Relaxed structures from a DFT study of these cases:
- an O vacancy with added 2 H near the interface of amorphous HfO2 on amorphous InGaZnO4
- an O vacancy near the interface of amorphous HfO2 on amorphous InGaZnO4

They can include metastable forms and reference structures, such as a clean host or a free molecule. Learned potentials proposed many of the starting structures, and made any amorphous part.

A periodic cell (Ga20H2Hf40In20O159Zn20, charge +4), relaxed in r2SCAN:
261
Lattice="11 0 0 0 11 0 0 0 26.3517" pbc="T T T"
O 7.903 1.034 0.001
O 6.124 8.395 0.067
In 1.761 9.335 0.262
O 5.209 0.085 0.444
O 4.442 5.722 0.46
Ga 0.922 4.376 0.721
O 3.492 8.297 0.685
In 9.492 2.227 0.884
O 10.405 5.62 0.896
Zn 5.274 2.026 1
O 0.256 7.996 1.13
O 7.651 9.808 1.524
Zn 7.04 7.586 1.623
O 7.229 5.495 1.73
In 1.927 1.091 1.936
In 4.865 9.623 1.855
In 9.737 9.634 1.867
O 0.788 10.339 1.852
O 0.861 2.921 2.014
O 1.888 5.435 1.975
Zn 7.308 0.621 2.087
O 3.72 2.2 2.202
In 3.684 6.641 2.224
O 6.707 2.471 2.3
Ga 9.044 5.564 2.266
O 8.85 7.524 2.314
Ga 0.705 6.825 2.503
O 9.301 0.877 2.605
O 9.274 3.703 2.638
O 5.404 7.805 2.778
Zn 2.97 3.814 2.895
Zn 6.2 4.237 2.857
O 3.235 10.506 2.853
O 2.034 7.88 3.171
O 5.881 10.924 3.412
O 4.542 4.935 3.467
Ga 1.639 9.674 3.586
Zn 4.266 1.003 3.733
O 10.496 5.984 3.655
Zn 8.186 2.527 3.849
In 0.149 3.904 3.788
O 10.399 9.365 3.941
O 1.25 0.71 4.081
In 9.169 7.686 4.522
In 10.224 0.456 4.583
O 2.035 4.07 4.605
O 7.7 6.07 4.556
In 5.853 7.237 4.736
Ga 6.865 10.451 4.865
O 6.802 3.331 5.023
O 3.759 6.898 4.991
O 7.327 8.725 5.012
O 8.2 0.764 5.206
O 10.186 2.715 5.169
O 3.778 1.831 5.404
O 2.138 9.559 5.444
In 3.699 4.864 5.537
Ga 7.291 4.868 5.885
In 2.055 0.72 6.063
Zn 5.481 2.236 6.058
Ga 3.072 8.132 6.114
O 6.022 0.189 6.354
O 5.657 5.621 6.376
O 9.953 7.639 6.48
O 0.012 10.858 6.497
Zn 0.429 8.922 6.732
O 4.793 8.608 6.766
Ga 10.636 3.17 6.893
Ga 7.791 1.098 7.057
O 0.123 4.878 7.354
O 8.387 4.971 7.37
O 1.87 7.59 7.377
Ga 9.793 6.193 7.546
Ga 4.901 10.284 7.509
O 1.028 2.054 7.552
O 3.257 4.496 7.612
O 6.497 2.341 7.728
Zn 5.678 7.101 7.672
O 9.238 2.271 7.768
O 3.195 10.952 7.777
Zn 1.753 5.79 7.982
O 8.532 10.742 8.048
In 10.471 0.534 8.443
Zn 2.307 2.853 8.659
O 7.308 7.337 8.661
O 0.638 9.663 8.834
In 7.829 3.57 8.905
In 7.609 9.293 9.117
O 5.805 10.523 9.086
Ga 4.386 4.698 9.182
O 4.636 6.582 9.225
O 10.394 6.729 9.287
Ga 2.393 10.187 9.268
Zn 5.545 1.52 9.466
O 4.011 2.866 9.573
O 2.446 5.7 9.936
O 6.185 4.6 10.016
Ga 10.938 8.403 9.995
O 3.659 9.065 10.006
O 7.182 2.158 10.353
O 9.266 4.008 10.379
O 9.312 9.168 10.446
O 1.983 0.475 10.468
O 10.116 1.06 10.475
O 1.393 3.095 10.549
In 6.421 6.663 10.55
Ga 3.275 7.314 10.494
Ga 9.723 5.73 10.703
O 6.519 8.828 11.018
O 1.393 7.992 11.116
Ga 4.977 9.975 11.073
O 4.93 0.81 11.266
Ga 1.803 4.729 11.326
In 8.289 0.908 11.49
In 3.193 1.934 11.47
O 8.359 6.571 11.544
In 10.595 2.904 11.589
Zn 0.55 0.123 11.658
Zn 6.624 3.397 11.831
O 0.082 5.223 11.909
O 4.568 6.792 11.876
O 3.288 4.031 12.168
In 8.335 8.621 12.236
O 10.891 9.651 12.665
O 4.377 9.514 12.794
Ga 4.343 5.296 12.919
H 9.805 6.845 12.916
Ga 1.018 8.193 12.965
O 7.924 10.561 12.956
O 10.557 1.382 13.068
O 7.542 2.149 13.065
O 2.421 0.981 13.227
O 5.947 4.458 13.256
O 2.061 6.555 13.42
O 0.896 3.583 13.605
O 10.421 7.239 13.555
Zn 5.552 8.33 13.631
O 7.331 7.833 13.832
Zn 9.857 10.608 13.934
Zn 3.216 10.333 14.008
Hf 0.458 5.417 14.15
Hf 1.143 1.82 14.512
Hf 7.071 0.951 14.603
O 1.826 8.768 14.633
O 4.113 5.462 14.806
O 9.645 5.331 15.033
O 5.338 2.201 15.138
Zn 8.14 6.724 15.091
Hf 3.015 7.155 15.277
Hf 5.586 4.2 15.36
O 4.747 8.156 15.418
O 8.562 10.779 15.397
O 0.285 0.09 15.483
O 5.738 10.766 15.721
O 8.023 2.248 15.904
O 2.554 2.475 15.879
O 10.724 2.569 15.941
O 7.227 5.157 15.916
O 1.458 5.774 15.89
O 2.958 10.745 15.905
Hf 9.062 3.976 16.369
Hf 4.237 1.137 16.508
Hf 9.664 0.952 16.574
Hf 1.234 9.655 16.649
O 7.63 7.773 16.761
Hf 5.979 9.066 16.93
O 2.445 7.863 17.136
O 10.722 8.049 17.088
O 5.281 4.217 17.368
H 6.728 1.778 17.501
O 10.86 4.412 17.522
Hf 1.655 3.258 17.553
Hf 0.822 6.47 17.761
O 5.894 1.498 17.915
O 10.178 10.477 17.886
O 5.21 7.48 18.021
O 8.323 4.536 18.102
Hf 6.714 5.957 18.139
O 3.401 2.13 18.241
Hf 8.973 8.596 18.191
O 9.26 1.989 18.296
O 7.417 9.954 18.277
O 2.007 10.258 18.319
O 4.808 10.077 18.389
O 2.153 4.991 18.62
O 0.871 1.977 18.795
Hf 3.546 8.467 19.03
Hf 5.12 3.214 19.211
O 8.095 7.041 19.195
Hf 9.915 3.81 19.377
O 10.639 5.95 19.411
O 1.65 7.577 19.552
Hf 9.838 0.528 19.671
Hf 2.539 0.738 19.727
O 5.831 5.172 19.734
Hf 6.254 0.144 19.765
O 10.004 8.669 19.965
O 6.785 2.416 20.122
O 4.544 1.226 20.31
Hf 1.482 5.649 20.544
O 0.543 0.079 20.649
O 8.699 4.715 20.627
O 2.986 9.845 20.558
O 8.188 10.973 20.627
O 4.24 7.538 20.654
O 9.708 2.205 20.825
O 4.053 3.822 20.811
O 0.496 3.971 20.811
Hf 9.289 6.656 20.97
Hf 0.742 9.023 21.086
O 2.272 1.911 21.39
O 5.999 9.923 21.387
Hf 7.496 3.474 21.713
Hf 4.709 5.693 21.665
O 0.246 6.951 21.774
O 7.892 7.813 21.815
Hf 0.411 2.204 21.966
O 2.612 5.925 22.113
O 6.566 5.171 22.296
Hf 4.168 9.178 22.29
Hf 4.111 2.302 22.359
Hf 7.954 9.747 22.352
O 10.136 9.499 22.508
O 2.104 8.661 22.577
O 4.052 0.171 22.814
O 6.14 2.352 22.823
O 9.03 5.742 22.908
O 5.125 7.376 23.081
O 4.207 4.256 23.242
O 8.647 2.966 23.289
O 0.654 0.785 23.475
O 0.405 3.381 23.559
Hf 7.286 6.728 23.572
Hf 1.555 6.977 23.569
O 8.568 0.101 23.898
O 7.324 8.767 24.064
O 3.254 2.063 24.265
Hf 9.702 4.424 24.392
Hf 10.408 10.416 24.388
O 6.145 0.283 24.537
O 3.964 9.236 24.498
Hf 7.249 2.031 24.619
O 0.118 6.008 24.652
O 2.99 6.331 24.754
Hf 4.143 0.216 24.871
O 5.92 5.826 24.881
O 0.65 8.612 24.887
Hf 1.227 2.038 25.057
Hf 4.058 4.362 25.221
O 8.494 6.327 25.306
Hf 4.623 7.419 25.367
O 5.582 2.997 25.672
O 8.268 3.599 25.687
Hf 7.295 10.027 25.776
O 10.788 0.789 25.906
Hf 10.172 7.279 25.912
O 9.323 9.256 25.891
O 10.78 3.346 25.955
O 2.306 3.682 26.009
O 2.406 0.397 26.119
Zn 6.994 4.974 26.257

A periodic cell (Ga20H2Hf40In20O159Zn20, charge +2), relaxed in r2SCAN:
261
Lattice="11 0 0 0 11 0 0 0 26.3517" pbc="T T T"
O 7.904 1.023 0.012
O 6.115 8.382 0.074
In 1.764 9.322 0.256
O 5.219 0.064 0.448
O 4.43 5.704 0.468
Ga 0.905 4.361 0.731
O 3.486 8.276 0.692
In 9.498 2.204 0.899
O 10.394 5.6 0.896
Zn 5.288 2.008 1.004
O 0.263 7.977 1.125
O 7.645 9.79 1.53
Zn 7.04 7.542 1.606
O 7.223 5.455 1.724
In 4.875 9.59 1.849
O 0.784 10.318 1.845
In 1.917 1.068 1.939
In 9.733 9.614 1.863
O 0.844 2.893 2.014
O 1.887 5.416 1.97
Zn 7.314 0.596 2.107
O 3.716 2.168 2.184
In 3.686 6.618 2.247
O 6.711 2.433 2.317
Ga 9.033 5.537 2.274
O 8.856 7.497 2.279
Ga 0.703 6.803 2.494
O 9.309 0.845 2.614
O 9.271 3.676 2.652
O 5.419 7.775 2.77
O 3.235 10.477 2.829
Zn 2.973 3.784 2.877
Zn 6.23 4.201 2.894
O 2.027 7.86 3.161
O 4.549 4.888 3.447
O 5.878 10.881 3.413
O 10.502 5.961 3.647
Ga 1.647 9.65 3.586
Zn 4.268 0.966 3.716
In 0.151 3.879 3.806
Zn 8.209 2.488 3.887
O 10.402 9.323 3.921
O 1.257 0.66 4.086
O 7.74 6.024 4.492
In 9.192 7.648 4.521
In 10.228 0.404 4.592
O 2.045 4.053 4.575
In 5.874 7.224 4.735
O 3.768 6.879 4.922
Ga 6.862 10.412 4.869
O 6.796 3.313 5.019
O 7.354 8.693 4.984
O 8.194 0.721 5.208
O 10.193 2.655 5.162
O 3.785 1.779 5.379
O 2.176 9.521 5.433
In 3.725 4.849 5.506
Ga 7.323 4.858 5.855
In 2.081 0.66 6.075
Zn 5.463 2.204 6.07
Ga 3.081 8.07 6.098
O 5.71 5.664 6.305
O 6.014 0.128 6.36
O 9.959 7.572 6.477
O 0.001 10.739 6.471
O 4.803 8.546 6.749
Zn 0.458 8.829 6.751
Ga 10.655 3.083 6.905
Ga 7.769 1.011 7.075
O 0.124 4.809 7.297
O 8.392 4.934 7.349
O 1.865 7.474 7.318
O 1.035 1.943 7.511
O 3.357 4.505 7.521
Ga 4.916 10.203 7.534
Ga 9.821 6.133 7.564
O 9.216 2.193 7.733
O 6.485 2.28 7.722
Zn 5.667 7.042 7.701
O 3.214 10.884 7.784
Zn 1.782 5.646 7.949
O 8.493 10.613 8.025
In 10.435 0.417 8.391
O 7.282 7.29 8.687
O 0.705 9.626 8.849
In 7.822 3.542 8.874
Zn 2.1 2.386 9.031
O 5.821 10.471 9.107
Ga 4.267 4.633 9.175
O 4.595 6.545 9.234
In 7.652 9.208 9.243
O 10.396 6.688 9.287
Ga 2.425 10.186 9.334
Zn 5.568 1.476 9.435
O 3.957 2.781 9.605
O 2.45 5.546 9.907
O 6.128 4.517 9.954
Ga 10.995 8.351 9.999
O 3.679 9.036 10.023
H 10.355 3.489 10.146
O 9.441 3.981 10.194
O 7.244 2.112 10.32
O 0.849 3.083 10.339
O 2.146 0.682 10.364
O 10.095 0.87 10.356
Ga 3.22 7.238 10.488
In 6.355 6.598 10.566
O 9.369 9.011 10.55
Ga 9.724 5.717 10.758
O 1.466 7.968 11.07
O 6.552 8.768 11.086
Ga 5.036 9.911 11.071
Ga 1.542 4.508 11.171
O 5.128 0.765 11.322
In 8.385 0.8 11.414
O 8.228 6.377 11.504
Zn 0.571 0.72 11.582
In 3.452 1.905 11.6
Zn 6.469 3.247 11.722
O 0.143 5.451 11.895
O 4.499 6.705 11.878
O 3.056 3.94 12.09
In 8.561 8.361 12.396
O 0.402 10.066 12.622
O 4.307 9.528 12.769
Ga 4.115 5.205 12.883
Ga 1.068 8.383 12.906
O 7.593 2.059 12.999
O 8.148 10.477 12.966
O 5.654 4.182 13.13
O 10.564 1.585 13.24
O 2.544 1.121 13.296
In 9.321 3.4 13.279
O 2.095 6.669 13.424
O 10.406 7.581 13.364
Zn 5.452 8.307 13.571
O 7.201 7.78 13.793
O 1.011 3.905 13.897
Zn 10.08 10.655 13.856
Hf 0.34 5.768 13.986
Zn 3.186 10.4 14.005
Hf 1.232 2.073 14.488
Hf 7.24 0.814 14.636
O 1.918 8.828 14.665
O 4.107 5.441 14.77
Zn 7.861 6.73 15.129
O 5.499 2.148 15.187
Hf 5.596 4.135 15.292
Hf 3.015 7.139 15.272
O 4.78 8.116 15.434
O 8.759 10.72 15.406
O 7.4 4.865 15.452
O 9.742 5.979 15.494
O 0.451 0.191 15.56
O 8.326 2.232 15.695
O 5.888 10.725 15.733
O 2.693 2.493 15.935
O 1.384 5.971 15.858
H 10.048 6.748 16.05
O 3.146 10.705 15.97
O 10.942 2.637 16.091
Hf 9.145 4.046 16.352
Hf 9.804 0.977 16.572
Hf 4.398 1.157 16.605
Hf 1.443 9.741 16.581
O 7.536 7.682 16.836
Hf 5.927 9.039 16.953
O 10.626 8.005 17.101
O 2.48 7.902 17.178
O 5.427 4.324 17.343
Hf 1.637 3.248 17.543
O 10.877 4.509 17.55
Hf 0.862 6.525 17.774
O 5.813 1.478 18.026
O 8.283 4.636 17.982
O 10.056 10.519 17.967
O 5.15 7.474 18.099
Hf 8.951 8.621 18.239
O 9.305 2.115 18.252
O 3.369 2.206 18.313
Hf 6.642 6.021 18.278
O 7.348 9.903 18.285
O 4.763 10.069 18.389
O 1.999 10.316 18.353
O 2.146 5.019 18.635
O 0.855 1.993 18.84
Hf 3.518 8.499 19.076
Hf 5.143 3.185 19.172
O 8.059 7.09 19.276
Hf 9.902 3.895 19.368
O 10.63 5.988 19.445
O 1.636 7.611 19.586
Hf 6.242 0.219 19.674
Hf 9.819 0.643 19.665
Hf 2.524 0.787 19.756
O 5.788 5.208 19.817
O 10.002 8.64 19.997
O 6.782 2.442 20.162
O 4.517 1.226 20.375
Hf 1.469 5.673 20.547
O 8.623 4.774 20.566
O 2.95 9.876 20.599
O 8.184 10.992 20.587
O 0.49 0.127 20.681
O 4.222 7.565 20.708
O 9.644 2.304 20.845
O 4.086 3.797 20.825
O 0.467 4.003 20.82
Hf 9.289 6.688 20.988
Hf 0.717 9.066 21.116
O 2.244 1.946 21.438
O 5.992 9.946 21.407
Hf 7.528 3.489 21.727
Hf 4.697 5.675 21.69
O 0.243 6.968 21.809
O 7.89 7.833 21.852
Hf 0.378 2.241 21.979
O 2.601 5.917 22.124
O 6.562 5.173 22.329
Hf 4.173 9.186 22.295
Hf 7.89 9.778 22.334
Hf 4.123 2.299 22.352
O 10.132 9.514 22.524
O 2.093 8.673 22.602
O 4.032 0.178 22.838
O 6.161 2.373 22.848
O 9.019 5.713 22.9
O 5.124 7.379 23.113
O 8.679 2.957 23.305
O 4.201 4.255 23.255
O 0.626 0.804 23.483
O 0.417 3.404 23.576
Hf 7.277 6.732 23.587
Hf 1.546 6.984 23.568
O 8.55 0.134 23.888
O 7.311 8.788 24.073
O 3.266 2.078 24.293
Hf 9.693 4.435 24.413
Hf 10.383 10.421 24.385
O 6.137 0.292 24.544
O 3.959 9.236 24.517
Hf 7.277 2.016 24.612
O 0.11 6.017 24.664
O 2.978 6.321 24.762
Hf 4.136 0.219 24.879
O 5.916 5.824 24.898
O 0.632 8.618 24.896
Hf 1.223 2.034 25.061
Hf 4.04 4.344 25.229
O 8.492 6.321 25.299
Hf 4.61 7.404 25.368
O 5.594 3.018 25.703
O 8.264 3.59 25.694
Hf 7.272 10.023 25.787
O 10.785 0.783 25.918
Hf 10.159 7.28 25.921
O 9.308 9.258 25.892
O 10.77 3.331 25.96
O 2.291 3.675 26.024
O 2.399 0.389 26.121
Zn 6.929 4.9 26.27

A periodic cell (Ga20H2Hf40In20O159Zn20, charge +2), relaxed in r2SCAN:
261
Lattice="11 0 0 0 11 0 0 0 26.3517" pbc="T T T"
O 7.92 1.023 0.006
O 6.124 8.373 0.07
In 1.765 9.315 0.253
O 5.222 0.058 0.449
O 4.427 5.706 0.467
Ga 0.909 4.344 0.725
O 3.489 8.274 0.69
In 9.528 2.184 0.899
O 10.404 5.596 0.898
Zn 5.282 2.007 1.003
O 0.25 7.973 1.118
O 7.647 9.784 1.524
Zn 7.028 7.525 1.613
O 7.222 5.439 1.724
O 0.779 10.308 1.839
In 1.918 1.051 1.939
In 4.869 9.584 1.854
In 9.727 9.597 1.86
O 0.809 2.86 1.995
O 1.884 5.384 1.975
Zn 7.313 0.595 2.087
O 3.709 2.15 2.191
O 6.703 2.429 2.317
Ga 9.033 5.519 2.263
In 3.681 6.603 2.26
O 8.844 7.479 2.287
Ga 0.687 6.774 2.472
O 9.307 0.827 2.607
O 9.263 3.658 2.654
O 5.413 7.766 2.783
Zn 2.976 3.769 2.885
Zn 6.228 4.199 2.911
O 3.226 10.454 2.85
O 2.013 7.838 3.13
O 5.876 10.882 3.399
O 4.538 4.867 3.451
O 10.492 5.939 3.642
Ga 1.62 9.62 3.577
Zn 4.26 0.951 3.73
In 0.142 3.856 3.801
Zn 8.176 2.484 3.88
O 10.391 9.31 3.917
O 1.246 0.643 4.085
O 7.718 6.016 4.543
In 9.173 7.629 4.515
In 10.213 0.4 4.581
O 2.033 4.019 4.579
In 5.852 7.225 4.764
O 3.73 6.837 4.899
Ga 6.866 10.415 4.852
O 6.773 3.312 5.018
O 7.349 8.695 4.973
O 8.185 0.736 5.203
O 10.21 2.646 5.188
O 3.763 1.755 5.394
O 2.087 9.445 5.429
In 3.703 4.82 5.526
Ga 7.293 4.836 5.899
In 2.043 0.643 6.071
Zn 5.434 2.207 6.094
Ga 3.039 8.015 6.084
O 5.994 0.128 6.33
O 5.672 5.641 6.314
O 9.96 7.532 6.465
O 10.978 10.743 6.464
O 4.79 8.495 6.682
Zn 0.442 8.8 6.724
Ga 10.657 3.062 6.935
Ga 7.752 1.038 7.07
O 0.107 4.777 7.389
O 8.355 4.913 7.408
O 1.875 7.422 7.361
Ga 4.888 10.167 7.447
O 3.336 4.478 7.547
O 1.025 1.926 7.574
Ga 9.793 6.102 7.559
O 6.488 2.298 7.713
Zn 5.584 6.997 7.72
O 3.153 10.738 7.689
O 9.211 2.193 7.763
Zn 1.786 5.596 8.02
O 8.433 10.618 8.023
In 10.396 0.372 8.381
O 7.189 7.322 8.702
O 0.628 9.521 8.789
In 7.85 3.495 8.969
Zn 2.095 2.227 9.103
O 5.696 10.417 9.064
Ga 4.239 4.532 9.225
O 4.532 6.453 9.241
Ga 2.387 10.015 9.231
O 10.24 6.652 9.31
In 7.536 9.25 9.257
Zn 5.524 1.39 9.44
O 3.971 2.676 9.545
O 6.092 4.497 10.02
Ga 10.851 8.338 9.965
O 2.416 5.387 10.053
O 3.582 8.896 10.056
O 2.198 0.468 10.278
O 10.143 0.897 10.324
O 7.161 2.006 10.299
Ga 3.196 7.108 10.497
O 9.286 9.096 10.531
In 6.331 6.609 10.568
O 9.054 3.933 10.683
Ga 9.562 5.652 10.758
O 1.361 2.711 10.888
O 1.275 7.795 11.078
O 6.469 8.796 11.117
Ga 4.898 9.855 11.106
O 5.067 0.676 11.355
In 8.444 0.865 11.391
H 0.704 6.523 11.423
Zn 0.637 0.809 11.534
Ga 1.69 4.347 11.542
In 3.401 1.844 11.562
O 8.191 6.52 11.558
Zn 6.553 3.337 11.694
O 0.237 5.625 11.729
O 4.524 6.747 11.89
O 3.429 3.924 12.123
In 8.517 8.461 12.401
O 0.394 10.113 12.575
O 4.145 9.453 12.797
Ga 4.369 5.239 12.906
O 7.649 2.144 12.975
Ga 1.045 8.461 12.953
O 8.167 10.562 12.955
In 9.31 3.534 13.11
O 10.561 1.679 13.235
O 5.967 4.374 13.208
O 2.536 1.119 13.33
O 2.038 6.768 13.424
O 10.401 7.585 13.364
O 1.15 4.015 13.545
Zn 5.443 8.382 13.584
Zn 10.108 10.768 13.818
O 7.211 7.97 13.885
Hf 0.314 5.823 14.025
Zn 3.17 10.432 14.082
Hf 1.244 2.188 14.397
Hf 7.272 0.887 14.612
O 1.853 8.879 14.733
O 4.146 5.495 14.773
O 5.519 2.211 15.141
Zn 7.885 6.804 15.108
Hf 5.639 4.194 15.31
Hf 3.009 7.189 15.264
O 4.755 8.179 15.447
O 8.805 10.805 15.382
O 0.525 0.298 15.535
O 9.758 6.045 15.524
O 7.41 4.99 15.569
O 8.329 2.304 15.699
O 5.914 10.778 15.708
O 1.387 5.944 15.828
O 2.696 2.583 15.878
O 10.961 2.767 15.978
O 3.149 10.744 16.035
H 10.063 6.822 16.082
Hf 9.149 4.102 16.341
Hf 9.864 1.058 16.523
Hf 4.415 1.214 16.561
Hf 1.371 9.787 16.621
O 7.562 7.732 16.838
Hf 5.954 9.081 16.94
O 10.651 8.019 17.084
O 2.471 7.899 17.169
O 5.439 4.336 17.356
Hf 1.666 3.277 17.515
O 10.893 4.52 17.56
Hf 0.879 6.528 17.777
O 10.187 10.537 17.872
O 5.816 1.491 18.003
O 8.314 4.627 18.015
O 5.18 7.486 18.073
O 9.341 2.109 18.226
Hf 8.973 8.643 18.22
O 3.39 2.228 18.275
Hf 6.668 6.033 18.26
O 7.415 9.965 18.251
O 4.827 10.057 18.424
O 2.047 10.267 18.383
O 2.172 5.039 18.618
O 0.892 1.96 18.754
Hf 3.54 8.508 19.058
Hf 5.161 3.197 19.161
O 8.096 7.105 19.257
Hf 9.912 3.891 19.36
O 10.649 6.005 19.444
Hf 9.853 0.615 19.617
O 1.655 7.613 19.583
Hf 6.268 0.236 19.661
Hf 2.552 0.791 19.731
O 5.825 5.222 19.811
O 10.029 8.695 19.969
O 6.803 2.449 20.143
O 4.534 1.244 20.355
Hf 1.485 5.676 20.542
O 8.662 4.775 20.589
O 2.978 9.882 20.605
O 8.214 10.998 20.569
O 0.52 0.136 20.657
O 4.24 7.571 20.695
O 9.691 2.276 20.797
O 4.104 3.813 20.814
O 0.499 3.992 20.79
Hf 9.305 6.699 20.986
Hf 0.752 9.077 21.102
O 2.263 1.948 21.412
O 6.015 9.966 21.397
Hf 7.517 3.505 21.716
Hf 4.71 5.69 21.682
O 0.258 6.977 21.798
O 7.9 7.843 21.838
Hf 0.394 2.228 21.958
O 2.614 5.925 22.118
Hf 4.131 2.306 22.344
O 6.571 5.184 22.329
Hf 4.193 9.197 22.286
Hf 7.91 9.789 22.315
O 10.152 9.52 22.51
O 2.111 8.678 22.598
O 4.051 0.186 22.832
O 6.168 2.375 22.841
O 9.03 5.741 22.903
O 5.137 7.384 23.106
O 4.209 4.258 23.248
O 8.692 2.963 23.268
O 0.643 0.798 23.469
O 0.424 3.398 23.556
Hf 7.283 6.746 23.587
Hf 1.555 6.991 23.563
O 8.564 0.15 23.869
O 7.326 8.8 24.061
O 3.27 2.078 24.282
Hf 9.704 4.431 24.39
Hf 10.392 10.421 24.372
O 6.147 0.295 24.547
O 3.975 9.24 24.512
Hf 7.298 2.01 24.595
O 0.118 6.014 24.654
O 2.983 6.323 24.755
Hf 4.146 0.221 24.876
O 5.92 5.827 24.897
O 0.64 8.616 24.886
Hf 1.232 2.034 25.047
Hf 4.049 4.345 25.224
O 8.492 6.326 25.303
Hf 4.613 7.405 25.37
O 5.597 3.016 25.703
O 8.268 3.592 25.66
Hf 7.276 10.018 25.784
O 10.797 0.781 25.904
O 10.771 3.332 25.941
Hf 10.162 7.278 25.905
O 9.313 9.259 25.879
O 2.298 3.668 26.018
O 2.406 0.385 26.117
Zn 6.932 4.889 26.264
